Relaxed structures: P-62m CaAgAs(10-10) on R-3m RbLuSe2(0001)

1 cell of CaAgAs(10-10) on 2 of RbLuSe2(0001), with [0001] along [11-20]; the film is strained by −0.8% and −3.6% in the plane and +1.9% along its normal. The learned potential PET-MAD placed the film on the substrate, for up to three pairs of terminations. DFT then relaxed up to 6 Å on each side of the interface, with the rest of the substrate held and the rest of the film rigid, and the same atoms of each slab alone.

The interface (12 Ag, 12 As, 12 Ca, 6 Lu, 6 Rb and 12 Se atoms), relaxed in r2SCAN+rVV10:
60
Lattice="-2.0555 3.5602 0 -6.1664 -3.5602 0 0 0 61.44" pbc="T T F"
Rb -4.135 -0.015 6.516
Se -6.185 -1.194 8.648
Se -2.044 -1.177 8.645
Lu -4.134 -2.383 10.188
Lu -2.043 1.195 10.181
Se -4.108 0.005 11.729
Se -0.006 -0.001 11.734
Rb -6.166 -1.187 14.09
Rb -2.056 -1.187 14.09
Se -4.111 -2.374 16.51
Se -2.055 1.187 16.51
Lu -4.111 0 18.035
Lu 0 0 18.035
Se -6.166 -1.187 19.559
Se -2.056 -1.187 19.559
Rb -4.111 -2.374 21.979
Rb -2.055 1.187 21.979
Se -4.067 0.021 24.416
Se -2.086 3.539 24.384
Lu -6.167 -1.192 25.874
Lu -4.097 2.377 25.964
Se -6.2 1.161 27.304
Se -2.003 1.212 27.582
Rb -4.326 -0.135 29.514
Ca -1.3 1.605 30.601
As -6.976 0.702 31.416
Ag -4.787 1.965 32.173
As -2.77 0.755 33.358
Ag -2.293 3.404 33.442
Ca -5.414 -0.771 33.476
Ag -4.599 2.071 35.09
As -6.937 0.722 35.593
Ca -1.558 1.453 36.048
Ca -4.648 -0.328 37.186
As -3.855 2.495 37.684
Ag -7.721 0.275 38.19
As -5.912 -1.062 39.792
Ca -2.293 1.015 39.794
Ag -5.385 1.594 39.793
Ag -7.721 0.278 41.394
As -3.855 2.496 41.902
Ca -4.648 -0.329 42.399
Ca -1.565 1.452 43.522
As -6.938 0.715 44.019
Ag -4.638 2.055 44.526
Ca -5.377 -0.765 46.13
As -2.829 0.718 46.127
Ag -2.302 3.374 46.128
Ag -4.638 2.058 47.73
As -6.938 0.716 48.237
Ca -1.565 1.451 48.734
Ca -4.648 -0.328 49.857
As -3.862 2.496 50.313
Ag -7.724 0.27 50.846
Ag -5.407 1.608 52.413
As -5.924 -1.066 52.479
Ca -2.343 1.002 52.468
Ag -7.928 0.153 53.858
As -3.941 2.45 54.545
Ca -4.526 -0.262 54.949

The strained slab of P-62m CaAgAs(10-10) alone (12 Ag, 12 As and 12 Ca atoms), relaxed in r2SCAN+rVV10:
36
Lattice="-2.0555 3.5602 0 -6.1664 -3.5602 0 0 0 38.4" pbc="T T F"
Ca -1.396 1.538 7.19
As -6.998 0.677 7.601
Ag -4.814 1.941 8.3
As -2.799 0.73 9.647
Ca -5.388 -0.765 9.684
Ag -2.285 3.4 9.735
Ag -4.592 2.07 11.319
As -6.912 0.73 11.825
Ca -1.533 1.461 12.302
Ca -4.623 -0.319 13.421
As -3.829 2.505 13.918
Ag -7.696 0.284 14.425
As -5.886 -1.053 16.026
Ca -2.268 1.025 16.029
Ag -5.359 1.604 16.027
Ag -7.696 0.287 17.628
As -3.83 2.506 18.136
Ca -4.622 -0.32 18.633
Ca -1.539 1.462 19.756
As -6.913 0.725 20.253
Ag -4.613 2.064 20.76
Ca -5.351 -0.755 22.364
As -2.803 0.727 22.362
Ag -2.276 3.384 22.363
Ag -4.613 2.067 23.964
As -6.913 0.725 24.472
Ca -1.539 1.46 24.968
Ca -4.623 -0.319 26.091
As -3.837 2.505 26.547
Ag -7.699 0.28 27.081
Ag -5.382 1.617 28.648
As -5.898 -1.057 28.713
Ca -2.318 1.011 28.702
Ag -7.903 0.162 30.093
As -3.916 2.459 30.78
Ca -4.501 -0.253 31.183

The interface (12 Ag, 12 As, 12 Ca, 6 Lu, 6 Rb and 12 Se atoms), relaxed in r2SCAN+rVV10:
60
Lattice="-2.0555 3.5602 0 -6.1664 -3.5602 0 0 0 64" pbc="T T F"
Rb -4.135 -0.015 7.414
Se -6.185 -1.194 9.546
Se -2.044 -1.177 9.543
Lu -4.134 -2.383 11.085
Lu -2.043 1.195 11.078
Se -4.108 0.005 12.627
Se -0.006 -0.001 12.631
Rb -6.166 -1.187 14.988
Rb -2.056 -1.187 14.988
Se -4.111 -2.374 17.407
Se -2.055 1.187 17.407
Lu -4.111 0 18.932
Lu 0 0 18.932
Se -6.166 -1.187 20.457
Se -2.056 -1.187 20.457
Rb -4.111 -2.374 22.877
Rb -2.055 1.187 22.877
Se -4.092 0 25.303
Se -2.054 3.55 25.284
Lu -6.169 -1.203 26.813
Lu -4.087 2.375 26.835
Se -6.177 1.163 28.288
Se -2.021 1.195 28.354
Rb -4.131 -0.043 30.486
Ag -3.35 2.739 33.055
As -5.556 1.468 33.388
Ca -6.243 -1.304 33.733
Ca -3.266 0.413 35.01
As -2.37 3.302 35.454
Ag -6.257 1.061 35.962
Ca -6.982 -1.735 37.563
As -4.441 -0.265 37.605
Ag -3.915 2.411 37.599
Ag -6.241 1.075 39.17
As -2.374 3.293 39.678
Ca -3.167 0.468 40.175
Ca -6.251 -1.311 41.298
As -5.457 1.512 41.795
Ag -3.158 2.852 42.302
Ca -3.896 0.032 43.906
Ag -6.987 0.611 43.905
As -1.348 1.515 43.904
Ag -3.158 2.855 45.506
As -5.458 1.513 46.014
Ca -6.25 -1.312 46.51
Ca -3.167 0.469 47.633
As -2.374 3.292 48.131
Ag -6.241 1.072 48.637
Ca -6.979 -1.748 50.241
As -4.431 -0.265 50.239
Ag -3.904 2.392 50.24
Ag -6.241 1.075 51.841
As -2.375 3.288 52.321
Ca -3.146 0.473 52.828
Ca -6.281 -1.336 53.922
As -5.438 1.522 54.496
Ag -3.142 2.849 54.973
Ag -7.134 0.544 56.308
Ca -3.85 0.069 56.471
As -1.349 1.51 56.594

The strained slab of P-62m CaAgAs(10-10) alone (12 Ag, 12 As and 12 Ca atoms), relaxed in r2SCAN+rVV10:
36
Lattice="-2.0555 3.5602 0 -6.1664 -3.5602 0 0 0 38.4" pbc="T T F"
Ag -3.375 2.707 7.46
As -5.553 1.45 7.713
Ca -6.207 -1.301 8.045
Ca -3.269 0.395 9.351
As -2.35 3.298 9.787
Ag -6.247 1.05 10.296
Ca -6.968 -1.742 11.892
As -4.428 -0.272 11.941
Ag -3.901 2.404 11.935
Ag -6.223 1.07 13.499
As -2.357 3.288 14.007
Ca -3.15 0.463 14.504
Ca -6.233 -1.316 15.627
As -5.44 1.507 16.124
Ag -3.14 2.846 16.631
Ca -3.879 0.027 18.235
Ag -6.97 0.606 18.233
As -1.331 1.509 18.232
Ag -3.14 2.85 19.834
As -5.44 1.508 20.343
Ca -6.233 -1.317 20.839
Ca -3.15 0.464 21.962
As -2.357 3.287 22.459
Ag -6.223 1.066 22.966
Ca -6.962 -1.753 24.57
As -4.414 -0.271 24.568
Ag -3.887 2.386 24.569
Ag -6.223 1.07 26.17
As -2.357 3.282 26.65
Ca -3.129 0.468 27.156
Ca -6.264 -1.341 28.251
As -5.421 1.516 28.825
Ag -3.125 2.843 29.302
Ag -7.116 0.538 30.637
Ca -3.833 0.063 30.8
As -1.331 1.504 30.923

The interface (12 Ag, 12 As, 12 Ca, 6 Lu, 6 Rb and 12 Se atoms), relaxed in r2SCAN+rVV10:
60
Lattice="-2.0555 3.5602 0 -6.1664 -3.5602 0 0 0 64" pbc="T T F"
Rb -4.135 -0.015 7.393
Se -6.185 -1.194 9.524
Se -2.044 -1.177 9.522
Lu -4.134 -2.383 11.064
Lu -2.043 1.195 11.057
Se -4.108 0.005 12.606
Se -0.006 -0.001 12.61
Rb -6.166 -1.187 14.966
Rb -2.056 -1.187 14.966
Se -4.111 -2.374 17.386
Se -2.055 1.187 17.386
Lu -4.111 0 18.911
Lu 0 0 18.911
Se -6.166 -1.187 20.436
Se -2.056 -1.187 20.436
Rb -4.111 -2.374 22.856
Rb -2.055 1.187 22.856
Se -8.205 0.004 25.254
Se -4.08 0.012 25.28
Lu -6.151 -1.185 26.777
Lu -4.066 2.393 26.804
Se -6.172 1.174 28.286
Se -1.985 1.221 28.316
Rb -4.038 0.027 30.394
Ca -7.513 0.375 33.185
As -5.009 1.823 33.255
Ag -2.542 0.874 33.507
Ag -4.709 -0.378 34.816
As -6.974 -1.687 35.233
Ca -3.701 2.577 35.838
Ca -6.739 0.821 36.914
As -3.914 0.077 37.454
Ag -1.603 1.425 37.925
Ag -5.433 -0.815 39.528
As -8.015 0.088 39.527
Ca -4.397 2.166 39.529
Ag -1.603 1.429 41.129
As -3.903 0.087 41.637
Ca -6.751 0.821 42.134
Ca -3.668 2.603 43.257
As -6.986 -1.694 43.754
Ag -4.686 -0.355 44.261
Ca -7.48 0.386 45.864
Ag -2.349 0.965 45.863
As -4.932 1.868 45.862
Ag -4.686 -0.352 47.465
As -6.986 -1.694 47.972
Ca -3.668 2.601 48.469
Ca -6.751 0.823 49.592
As -3.903 0.086 50.089
Ag -1.603 1.425 50.596
As -8.031 0.083 52.124
Ag -5.449 -0.8 52.168
Ca -4.403 2.176 52.192
Ag -1.61 1.42 53.762
As -3.888 0.098 54.284
Ca -6.87 0.753 54.715
Ca -3.64 2.615 56.011
As -7.105 -1.759 56.361
Ag -4.928 -0.501 56.609

The strained slab of P-62m CaAgAs(10-10) alone (12 Ag, 12 As and 12 Ca atoms), relaxed in r2SCAN+rVV10:
36
Lattice="-2.0555 3.5602 0 -6.1664 -3.5602 0 0 0 38.4" pbc="T T F"
As -4.963 1.838 7.486
Ca -7.444 0.405 7.586
Ag -2.52 0.875 7.78
Ag -4.67 -0.366 9.107
As -6.952 -1.684 9.567
Ca -3.692 2.572 10.119
Ca -6.718 0.823 11.235
As -3.895 0.078 11.77
Ag -1.594 1.422 12.236
Ag -5.424 -0.818 13.839
As -8.006 0.085 13.838
Ca -4.388 2.163 13.84
Ag -1.594 1.425 15.44
As -3.894 0.083 15.948
Ca -6.742 0.818 16.445
Ca -3.659 2.599 17.568
As -6.977 -1.698 18.065
Ag -4.677 -0.358 18.572
Ca -7.471 0.382 20.175
Ag -2.341 0.962 20.174
As -4.923 1.865 20.173
Ag -4.677 -0.355 21.775
As -6.977 -1.697 22.283
Ca -3.659 2.598 22.78
Ca -6.742 0.819 23.903
As -3.894 0.082 24.4
Ag -1.594 1.422 24.907
As -8.023 0.08 26.435
Ag -5.44 -0.803 26.479
Ca -4.395 2.173 26.503
Ag -1.601 1.417 28.073
As -3.879 0.095 28.595
Ca -6.861 0.749 29.026
Ca -3.631 2.612 30.322
As -7.096 -1.762 30.672
Ag -4.919 -0.504 30.921
